Relaxed structures from a DFT study of the reaction O-H* + IMe → O* and (IMe·H)* (IMe = 1,3-dimethylimidazol-2-ylidene) on amorphous SiO2 with 4.1 OH per nm²

They can include metastable forms and reference structures, such as a clean host or a free molecule. Learned potentials proposed many of the starting structures, and made any amorphous part.

A slab (C5H20N2O60Si29), relaxed in r2SCAN+rVV10 with the first 34 atoms held:
116
Lattice="12.0481 0 0 -0.1842 12.0409 0 0 0 32.5" pbc="T T F"
H 6.495 8.504 6
H 1.397 2.37 6.221
H 5.891 4.253 6.189
H 11.44 11.547 6.236
O 0.269 11.59 6.618
O 0.771 2.226 6.933
O 8.161 3.645 7.092
H 10.634 4.226 7.212
Si 6.606 3.958 7.436
Si 6.571 8.685 7.449
Si 0.771 0.764 7.654
O 7.192 10.182 7.744
H 2.94 4.14 7.884
Si 9.444 3.98 8.027
O 5.941 2.668 8.148
O 7.549 7.546 8.092
O 5.076 8.57 8.086
O 2.237 0.405 8.21
O 6.488 5.182 8.481
O 9.145 0.083 8.704
O 11.695 0.874 8.784
O 9.067 5.368 8.81
O 3.884 10.753 8.875
O 9.703 2.679 8.951
Si 7.654 6.183 8.968
Si 7.948 10.878 9
Si 3.326 0.06 9.346
Si 10.2 1.178 9.301
Si 4.285 9.267 9.312
O 8.806 9.659 9.647
O 2.968 8.441 9.835
O 6.863 11.426 10.101
O 5.329 9.28 10.562
O 2.308 11.819 10.685
Si 3.02 4.296 9.329
O 3.044 5.892 9.449
O 4.473 1.16 9.662
Si 5.366 2.512 9.665
O 4.38 3.737 9.995
O 1.804 3.602 10.153
O 7.311 6.423 10.531
Si 2.86 7.015 10.563
O 6.539 2.623 10.789
O 10.351 1.098 10.903
O 1.412 6.77 11.243
Si 9.185 9.467 11.218
O 10.667 10.005 11.497
O 11.731 3.266 11.562
O 4.136 7.03 11.581
Si 1.296 3.321 11.667
O 8.994 7.953 11.708
Si 7.103 11.493 11.707
O 9.044 3.176 11.799
Si 10.452 2.355 11.929
Si 4.973 8.396 11.911
O 7.969 0.863 12.026
Si 7.606 2.434 11.997
Si 7.664 7.059 11.97
Si 1.999 0.282 12.133
O 8.159 10.35 12.109
O 1.956 1.921 12.223
O 0.322 11.794 12.364
O 6.408 7.971 12.508
O 1.692 4.578 12.644
Si 1.156 6.134 12.719
O 5.862 11.353 12.74
Si 11.418 10.576 12.806
O 3.994 9.26 12.863
O 7.956 5.99 13.133
O 11.706 6.205 13.288
O 0.237 9.329 13.346
O 2.75 11.628 13.269
O 10.729 1.804 13.416
O 7.061 2.758 13.486
O 1.979 7.182 13.677
O 10.365 11.221 13.879
Si 3.357 10.276 13.952
Si 1.149 8.437 14.35
Si 5.933 11.305 14.394
Si 10.258 0.677 14.475
H 7.965 10.355 14.492
H 1.29 2.217 14.657
H 3.959 2.462 14.729
Si 8.369 6.303 14.699
O 9.723 7.204 14.682
O 8.7 0.962 14.77
Si 7.351 1.884 14.856
Si 11.203 6.519 14.861
O 2.278 9.48 14.869
O 7.093 10.283 14.895
O 4.543 10.708 14.946
O 6.181 0.767 14.969
C 3.69 3.43 15.116
H 5.463 4.77 15.078
H 7.022 8.02 15.216
C 4.429 4.559 15.286
H 4.21 7.406 15.25
O 7.141 7.085 15.426
O 0.171 7.725 15.415
O 8.69 4.931 15.489
C 1.282 2.8 15.573
H 0.373 3.403 15.627
N 2.42 3.711 15.559
H 9.728 4.912 15.705
O 11.118 0.778 15.844
O 11.175 5.229 15.752
N 3.594 5.503 15.837
H 7.81 3.69 16.008
C 2.379 4.971 15.989
O 7.307 2.84 16.13
C 3.971 6.87 16.166
H 1.359 2.128 16.426
H 1.489 5.46 16.361
H 10.776 1.369 16.52
H 3.135 7.353 16.665
H 4.845 6.855 16.813

A slab (H12O60Si29), relaxed in r2SCAN+rVV10 with the first 34 atoms held:
101
Lattice="12.0481 0 0 -0.1842 12.0409 0 0 0 32.5" pbc="T T F"
H 6.495 8.504 6
H 1.397 2.37 6.221
H 5.891 4.253 6.189
H 11.44 11.547 6.236
O 0.269 11.59 6.618
O 0.771 2.226 6.933
O 8.161 3.645 7.092
H 10.634 4.226 7.212
Si 6.606 3.958 7.436
Si 6.571 8.685 7.449
Si 0.771 0.764 7.654
O 7.192 10.182 7.744
H 2.94 4.14 7.884
Si 9.444 3.98 8.027
O 5.941 2.668 8.148
O 7.549 7.546 8.092
O 5.076 8.57 8.086
O 2.237 0.405 8.21
O 6.488 5.182 8.481
O 9.145 0.083 8.704
O 11.695 0.874 8.784
O 9.067 5.368 8.81
O 3.884 10.753 8.875
O 9.703 2.679 8.951
Si 7.654 6.183 8.968
Si 7.948 10.878 9
Si 3.326 0.06 9.346
Si 10.2 1.178 9.301
Si 4.285 9.267 9.312
O 8.806 9.659 9.647
O 2.968 8.441 9.835
O 6.863 11.426 10.101
O 5.329 9.28 10.562
O 2.308 11.819 10.685
Si 3.014 4.297 9.33
O 3.009 5.892 9.458
O 4.471 1.164 9.661
Si 5.362 2.516 9.668
O 4.387 3.751 9.987
O 1.812 3.585 10.153
O 7.315 6.422 10.531
Si 2.848 7.019 10.573
O 6.523 2.616 10.816
O 10.336 1.091 10.903
Si 9.201 9.467 11.213
O 1.407 6.784 11.278
O 11.731 3.269 11.536
O 10.684 9.994 11.5
O 4.138 7.025 11.572
Si 1.3 3.311 11.669
O 8.997 7.957 11.712
Si 7.106 11.482 11.702
O 9.038 3.179 11.761
Si 10.452 2.366 11.906
Si 4.961 8.397 11.91
Si 7.611 2.437 12.004
Si 7.654 7.076 11.964
Si 2.008 0.279 12.143
O 7.944 0.858 12.075
O 8.184 10.361 12.104
O 1.948 1.913 12.22
O 0.329 11.787 12.374
O 6.409 7.996 12.493
O 1.689 4.572 12.64
Si 1.17 6.123 12.75
O 5.858 11.292 12.713
Si 11.426 10.572 12.815
O 3.969 9.251 12.851
O 7.935 6.024 13.147
O 11.709 6.156 13.341
O 2.763 11.615 13.267
O 10.706 1.837 13.4
O 0.23 9.321 13.368
O 7.152 2.773 13.53
O 1.965 7.176 13.712
O 10.351 11.226 13.87
Si 3.358 10.265 13.958
Si 1.161 8.444 14.376
H 7.985 10.282 14.374
Si 5.955 11.228 14.358
Si 10.34 0.694 14.477
Si 8.263 6.394 14.714
O 9.698 7.166 14.728
Si 7.398 1.822 14.832
O 7.141 10.224 14.838
O 6.266 0.687 14.928
O 8.803 1.011 14.897
Si 11.196 6.575 14.858
O 2.279 9.49 14.887
O 4.569 10.67 14.937
H 7.014 8.225 15.184
O 7.109 7.285 15.391
O 0.142 7.75 15.424
O 8.525 5.048 15.567
O 11.33 0.768 15.75
H 7.854 4.385 15.804
O 11.249 5.299 15.845
H 10.36 4.934 15.994
O 7.216 2.83 16.1
H 11.501 1.622 16.151
H 7.06 2.45 16.967

A slab (C5H20N2O60Si29), relaxed in r2SCAN+rVV10 with the first 34 atoms held:
116
Lattice="12.0481 0 0 -0.1842 12.0409 0 0 0 32.5" pbc="T T F"
H 6.495 8.504 6
H 1.397 2.37 6.221
H 5.891 4.253 6.189
H 11.44 11.547 6.236
O 0.269 11.59 6.618
O 0.771 2.226 6.933
O 8.161 3.645 7.092
H 10.634 4.226 7.212
Si 6.606 3.958 7.436
Si 6.571 8.685 7.449
Si 0.771 0.764 7.654
O 7.192 10.182 7.744
H 2.94 4.14 7.884
Si 9.444 3.98 8.027
O 5.941 2.668 8.148
O 7.549 7.546 8.092
O 5.076 8.57 8.086
O 2.237 0.405 8.21
O 6.488 5.182 8.481
O 9.145 0.083 8.704
O 11.695 0.874 8.784
O 9.067 5.368 8.81
O 3.884 10.753 8.875
O 9.703 2.679 8.951
Si 7.654 6.183 8.968
Si 7.948 10.878 9
Si 3.326 0.06 9.346
Si 10.2 1.178 9.301
Si 4.285 9.267 9.312
O 8.806 9.659 9.647
O 2.968 8.441 9.835
O 6.863 11.426 10.101
O 5.329 9.28 10.562
O 2.308 11.819 10.685
Si 3.024 4.299 9.329
O 3.038 5.895 9.459
O 4.469 1.163 9.661
Si 5.368 2.511 9.665
O 4.384 3.74 9.996
O 1.809 3.609 10.157
O 7.308 6.428 10.527
Si 2.858 7.02 10.573
O 6.539 2.613 10.789
O 10.364 1.102 10.9
Si 9.181 9.462 11.219
O 1.414 6.77 11.27
O 11.73 3.287 11.549
O 10.662 10.003 11.508
O 4.132 7.036 11.591
Si 1.293 3.322 11.665
O 8.998 7.947 11.707
Si 7.109 11.496 11.707
O 9.046 3.183 11.775
Si 10.455 2.368 11.917
Si 4.978 8.4 11.914
O 7.995 0.859 12.013
Si 7.618 2.428 11.989
Si 7.666 7.053 11.973
Si 1.996 0.286 12.131
O 8.154 10.343 12.108
O 1.954 1.926 12.22
O 0.316 11.806 12.348
O 6.413 7.977 12.504
O 1.699 4.571 12.659
Si 1.168 6.126 12.744
O 5.869 11.376 12.744
Si 11.418 10.592 12.804
O 4 9.27 12.864
O 7.941 5.977 13.124
O 11.714 6.17 13.333
O 0.261 9.351 13.335
O 2.742 11.627 13.268
O 10.737 1.829 13.404
O 7.077 2.744 13.474
O 1.974 7.184 13.703
O 10.378 11.239 13.887
H 4.809 3.538 14.025
Si 3.371 10.289 13.951
H 3.156 2.9 14.164
Si 1.16 8.46 14.346
Si 5.951 11.325 14.398
Si 10.291 0.707 14.478
H 7.989 10.394 14.545
C 4.012 3.275 14.716
Si 8.314 6.248 14.722
O 9.675 7.192 14.673
O 8.738 0.991 14.796
Si 11.163 6.601 14.839
Si 7.381 1.915 14.876
O 2.298 9.483 14.882
O 7.096 10.282 14.891
O 4.553 10.729 14.945
O 6.224 0.775 14.988
H 7.036 8.076 15.058
H 4.374 2.52 15.412
O 7.105 7.162 15.365
O 0.135 7.778 15.398
N 3.605 4.467 15.451
O 8.593 4.938 15.537
H 5.444 5.603 15.503
O 11.204 0.808 15.812
H 1.533 4.02 15.842
O 11.197 5.341 15.847
C 4.408 5.48 15.777
H 7.823 3.808 15.926
H 10.261 4.99 15.908
C 2.362 4.689 15.996
O 7.308 2.91 16.103
H 10.979 1.499 16.439
N 3.711 6.343 16.519
H 3.709 8.433 16.628
C 2.428 5.869 16.668
H 5.297 7.645 16.82
C 4.239 7.589 17.066
H 1.668 6.415 17.197
H 4.108 7.586 18.146
